Relaxed structures: Pm-3m ScPt3(110) on Fd-3m CoAl2O4(110)

2 cells of ScPt3(110) on 1 of CoAl2O4(110), with [1-10] along [1-10]; the film is strained by +1.5% and +1.5% in the plane and −0.9% along its normal. The learned potential PET-MAD placed the film on the substrate, for up to three pairs of terminations. DFT then relaxed up to 6 Å on each side of the interface, with the rest of the substrate held and the rest of the film rigid, and the same atoms of each slab alone.

The interface (28 Al, 14 Co, 56 O, 30 Pt and 10 Sc atoms), relaxed in r2SCAN+rVV10:
138
Lattice="5.7049 0 0 0 8.0679 0 0 0 48" pbc="T T F"
O 2.859 3.457 7.026
O 2.854 6.868 7.506
Al 2.854 5.051 7.552
Co 2.853 2.072 8.329
O 1.371 0.87 8.777
O 4.334 0.868 8.778
O 1.527 5.236 8.781
O 4.176 5.238 8.784
Al 1.568 7.185 8.848
Co 5.703 4.154 8.913
Al 4.139 7.184 8.851
O 0.001 7.143 9.838
Al 0 1.057 9.977
O 2.852 6.906 10.128
Al 2.852 5.024 10.245
O 0 2.91 10.283
O 2.853 3.168 10.282
Co 2.852 0.091 11.63
O 1.244 1.122 11.563
O 4.46 1.121 11.562
Al 1.44 2.994 11.555
Al 4.265 2.995 11.555
O 1.56 4.929 11.589
O 4.144 4.93 11.59
Co 0 6.098 11.551
O 0 2.91 12.824
O 2.852 3.141 12.824
Al 0 1.008 12.988
Al 2.852 5.042 12.988
O 2.852 6.944 13.151
O 0 7.175 13.151
O 1.263 0.893 14.414
O 4.442 0.893 14.414
Co 2.852 2.017 14.414
Co 0 4.034 14.414
O 1.59 5.158 14.414
O 4.115 5.158 14.414
Al 1.426 7.059 14.414
Al 4.279 7.059 14.414
O 2.852 6.944 15.677
O 0 7.175 15.677
Al 0 1.008 15.84
Al 2.852 5.042 15.84
O 0 2.91 16.003
O 2.852 3.141 16.003
Co 2.852 0 17.266
O 1.263 1.124 17.266
O 4.442 1.124 17.266
Al 1.426 3.025 17.266
Al 4.279 3.025 17.266
O 1.59 4.927 17.266
O 4.115 4.927 17.266
Co 0 6.051 17.266
O 0 2.91 18.529
O 2.852 3.141 18.529
Al 0 1.008 18.692
Al 2.852 5.042 18.692
O 2.852 6.944 18.856
O 0 7.175 18.856
O 1.263 0.893 20.119
O 4.442 0.893 20.119
Co 2.852 2.017 20.119
Co 0 4.034 20.119
O 1.59 5.158 20.119
O 4.115 5.158 20.119
Al 1.426 7.059 20.119
Al 4.279 7.059 20.119
O 2.852 6.944 21.381
O 0 7.175 21.381
Al 0 1.008 21.545
Al 2.852 5.042 21.545
O 0 2.91 21.708
O 2.852 3.141 21.708
Co 2.849 0.091 22.891
O 4.125 4.913 22.946
O 1.241 1.145 22.971
O 4.463 1.14 22.973
Al 1.417 3.021 22.984
Al 4.285 3.02 22.985
O 1.583 4.91 22.952
Co 0.005 6.03 22.952
O 2.847 3.139 24.226
O 5.701 2.956 24.32
Al 2.856 4.992 24.347
O 2.842 6.879 24.374
Al 0.006 1.075 24.502
O 0.026 7.13 24.582
Al 1.532 7.133 25.628
Al 4.208 7.096 25.553
O 1.342 0.814 25.712
O 4.377 0.789 25.714
Co 2.854 1.935 25.816
O 1.522 5.241 25.795
O 4.147 5.231 25.766
Co 5.674 4.015 26.057
O 2.938 6.987 26.936
O 3.033 3.336 27.084
Al 2.755 5.095 27.127
Pt 0.839 3.167 28.666
Sc 3.724 7.428 28.746
Sc 3.873 3.028 28.796
Pt 0.786 7.298 28.816
Pt 2.365 5.226 29.751
Pt 5.127 5.229 29.882
Pt 2.261 1.207 30.042
Pt 5.188 1.184 30.091
Pt 3.698 3.229 31.449
Sc 0.841 3.28 31.4
Sc 0.864 7.181 31.44
Pt 3.712 7.22 31.422
Pt 2.291 1.19 32.824
Pt 5.129 1.191 32.84
Pt 2.285 5.226 32.784
Pt 5.12 5.223 32.806
Pt 0.856 3.208 34.188
Sc 3.708 3.208 34.188
Pt 0.856 7.242 34.188
Sc 3.708 7.242 34.188
Pt 2.282 1.191 35.581
Pt 5.135 1.191 35.581
Pt 2.282 5.225 35.581
Pt 5.135 5.225 35.581
Sc 0.859 3.208 36.955
Pt 3.709 3.209 36.95
Sc 0.859 7.242 36.955
Pt 3.709 7.243 36.95
Pt 2.282 1.192 38.301
Pt 5.143 1.192 38.3
Pt 2.282 5.226 38.301
Pt 5.143 5.226 38.3
Pt 0.862 3.212 39.704
Pt 0.862 7.246 39.704
Sc 3.717 3.211 39.779
Sc 3.717 7.245 39.779
Pt 2.329 1.195 40.985
Pt 5.109 1.194 40.984
Pt 2.329 5.229 40.985
Pt 5.109 5.228 40.984

The strained slab of Pm-3m ScPt3(110) alone (30 Pt and 10 Sc atoms), relaxed in r2SCAN+rVV10:
40
Lattice="5.7049 0 0 0 8.0679 0 0 0 25.6" pbc="T T F"
Sc 3.7 3.207 6.678
Sc 3.702 7.241 6.678
Pt 0.849 3.207 6.806
Pt 0.848 7.241 6.806
Pt 2.305 1.189 7.858
Pt 5.096 1.19 7.857
Pt 2.305 5.224 7.858
Pt 5.096 5.223 7.857
Pt 3.701 3.206 9.326
Pt 3.7 7.24 9.326
Sc 0.849 3.205 9.386
Sc 0.848 7.24 9.385
Pt 2.286 1.189 10.739
Pt 5.114 1.189 10.739
Pt 2.286 5.223 10.739
Pt 5.114 5.223 10.739
Pt 0.848 3.205 12.118
Sc 3.7 3.205 12.118
Pt 0.848 7.239 12.118
Sc 3.7 7.239 12.118
Pt 2.274 1.188 13.511
Pt 5.126 1.188 13.511
Pt 2.274 5.222 13.511
Pt 5.126 5.222 13.511
Sc 0.851 3.206 14.885
Pt 3.701 3.207 14.88
Sc 0.851 7.24 14.885
Pt 3.701 7.241 14.88
Pt 2.274 1.189 16.231
Pt 5.134 1.19 16.23
Pt 2.274 5.223 16.231
Pt 5.134 5.224 16.23
Pt 0.853 3.21 17.634
Pt 0.853 7.244 17.634
Sc 3.708 3.209 17.71
Sc 3.708 7.243 17.71
Pt 2.321 1.193 18.915
Pt 5.1 1.192 18.914
Pt 2.321 5.227 18.915
Pt 5.1 5.226 18.914

The interface (28 Al, 14 Co, 56 O, 30 Pt and 10 Sc atoms), relaxed in r2SCAN+rVV10:
138
Lattice="5.7049 0 0 0 8.0679 0 0 0 48" pbc="T T F"
O 2.859 3.457 7.063
O 2.854 6.868 7.543
Al 2.854 5.051 7.59
Co 2.853 2.072 8.367
O 1.371 0.87 8.814
O 4.334 0.868 8.816
O 1.527 5.236 8.818
O 4.176 5.238 8.821
Al 1.568 7.185 8.885
Al 4.139 7.184 8.888
Co 5.703 4.154 8.951
O 0.001 7.143 9.875
Al 0 1.057 10.014
O 2.852 6.906 10.165
O 0 2.91 10.32
O 2.853 3.168 10.319
Al 2.852 5.024 10.283
O 1.244 1.122 11.6
O 4.46 1.121 11.599
Al 1.44 2.994 11.592
Al 4.265 2.995 11.592
O 1.56 4.929 11.627
O 4.144 4.93 11.627
Co 0 6.098 11.588
Co 2.852 0.091 11.667
O 0 2.91 12.861
O 2.852 3.141 12.861
Al 0 1.008 13.025
Al 2.852 5.042 13.025
O 2.852 6.944 13.188
O 0 7.175 13.188
O 1.263 0.893 14.451
O 4.442 0.893 14.451
Co 2.852 2.017 14.451
Co 0 4.034 14.451
O 1.59 5.158 14.451
O 4.115 5.158 14.451
Al 1.426 7.059 14.451
Al 4.279 7.059 14.451
O 2.852 6.944 15.714
O 0 7.175 15.714
Al 0 1.008 15.877
Al 2.852 5.042 15.877
O 0 2.91 16.041
O 2.852 3.141 16.041
Co 2.852 0 17.303
O 1.263 1.124 17.303
O 4.442 1.124 17.303
Al 1.426 3.025 17.303
Al 4.279 3.025 17.303
O 1.59 4.927 17.303
O 4.115 4.927 17.303
Co 0 6.051 17.303
O 0 2.91 18.566
O 2.852 3.141 18.566
Al 0 1.008 18.73
Al 2.852 5.042 18.73
O 2.852 6.944 18.893
O 0 7.175 18.893
O 1.263 0.893 20.156
O 4.442 0.893 20.156
Co 2.852 2.017 20.156
Co 0 4.034 20.156
O 1.59 5.158 20.156
O 4.115 5.158 20.156
Al 1.426 7.059 20.156
Al 4.279 7.059 20.156
O 2.852 6.944 21.419
O 0 7.175 21.419
Al 0 1.008 21.582
Al 2.852 5.042 21.582
O 0 2.91 21.745
O 2.852 3.141 21.745
Co 2.85 0.091 22.93
O 1.242 1.146 22.999
O 4.463 1.142 23.009
Al 1.42 3.021 23.024
Al 4.287 3.02 23.023
O 1.584 4.91 22.987
O 4.125 4.91 22.984
Co 0.001 6.031 22.993
O 0.001 2.961 24.346
O 2.856 3.135 24.283
Al 2.86 4.997 24.381
O 2.849 6.88 24.407
Al 0.003 1.085 24.529
O 0.001 7.134 24.626
Al 1.506 7.117 25.632
Al 4.19 7.135 25.64
O 1.357 0.821 25.708
O 4.37 0.824 25.746
O 1.575 5.184 25.823
O 4.18 5.259 25.802
Co 2.848 1.946 25.908
Co -0.001 4.007 26.092
O 2.818 6.982 26.922
Al 2.902 5.136 27.142
O 3.152 3.323 27.187
Pt 4.804 3.347 28.529
Pt 1.703 3.329 28.694
Pt 4.772 7.521 28.671
Pt 1.897 7.484 28.782
Pt 3.286 5.402 29.848
Sc 0.384 5.466 29.897
Sc 0.364 1.34 30.005
Pt 3.258 1.422 30.061
Pt 4.66 3.44 31.344
Pt 1.77 3.436 31.368
Pt 1.778 7.444 31.395
Pt 4.624 7.414 31.384
Sc 3.22 1.411 32.746
Pt 0.355 5.432 32.748
Sc 3.212 5.417 32.737
Pt 0.357 1.401 32.769
Pt 1.796 3.416 34.118
Pt 4.649 3.416 34.118
Pt 1.796 7.449 34.118
Pt 4.649 7.449 34.118
Sc 0.37 1.398 35.51
Pt 3.222 1.398 35.51
Sc 0.37 5.433 35.51
Pt 3.222 5.433 35.51
Pt 1.791 3.416 36.881
Pt 4.656 3.416 36.882
Pt 4.656 7.45 36.882
Pt 1.791 7.45 36.881
Sc 3.222 1.4 38.239
Sc 3.222 5.434 38.239
Pt 0.372 1.401 38.297
Pt 0.372 5.435 38.297
Pt 1.774 3.42 39.766
Pt 4.677 3.42 39.763
Pt 1.774 7.454 39.766
Pt 4.677 7.454 39.763
Pt 3.226 1.402 40.829
Pt 3.226 5.436 40.829
Sc 0.372 1.404 40.942
Sc 0.372 5.438 40.942

The strained slab of Pm-3m ScPt3(110) alone (30 Pt and 10 Sc atoms), relaxed in r2SCAN+rVV10:
40
Lattice="5.7049 0 0 0 8.0679 0 0 0 25.6" pbc="T T F"
Pt 1.754 3.418 6.69
Pt 4.695 3.42 6.691
Pt 1.754 7.454 6.69
Pt 4.695 7.453 6.69
Sc 0.371 1.402 7.906
Sc 0.371 5.436 7.905
Pt 3.224 1.402 7.973
Pt 3.223 5.436 7.973
Pt 1.804 3.419 9.359
Pt 4.641 3.419 9.36
Pt 1.804 7.452 9.359
Pt 4.641 7.453 9.359
Pt 0.369 1.401 10.727
Sc 3.221 1.401 10.72
Pt 0.369 5.435 10.727
Sc 3.221 5.435 10.72
Pt 1.794 3.418 12.09
Pt 4.646 3.418 12.09
Pt 1.794 7.452 12.09
Pt 4.646 7.452 12.09
Sc 0.368 1.401 13.482
Pt 3.22 1.401 13.482
Sc 0.368 5.435 13.482
Pt 3.22 5.435 13.482
Pt 1.789 3.419 14.853
Pt 4.654 3.418 14.853
Pt 1.789 7.453 14.853
Pt 4.654 7.452 14.853
Sc 3.22 1.402 16.211
Sc 3.22 5.436 16.211
Pt 0.37 1.404 16.269
Pt 0.37 5.437 16.269
Pt 1.772 3.422 17.738
Pt 4.675 3.422 17.735
Pt 1.772 7.456 17.738
Pt 4.675 7.456 17.735
Pt 3.224 1.404 18.801
Pt 3.224 5.438 18.801
Sc 0.37 1.407 18.914
Sc 0.37 5.441 18.914
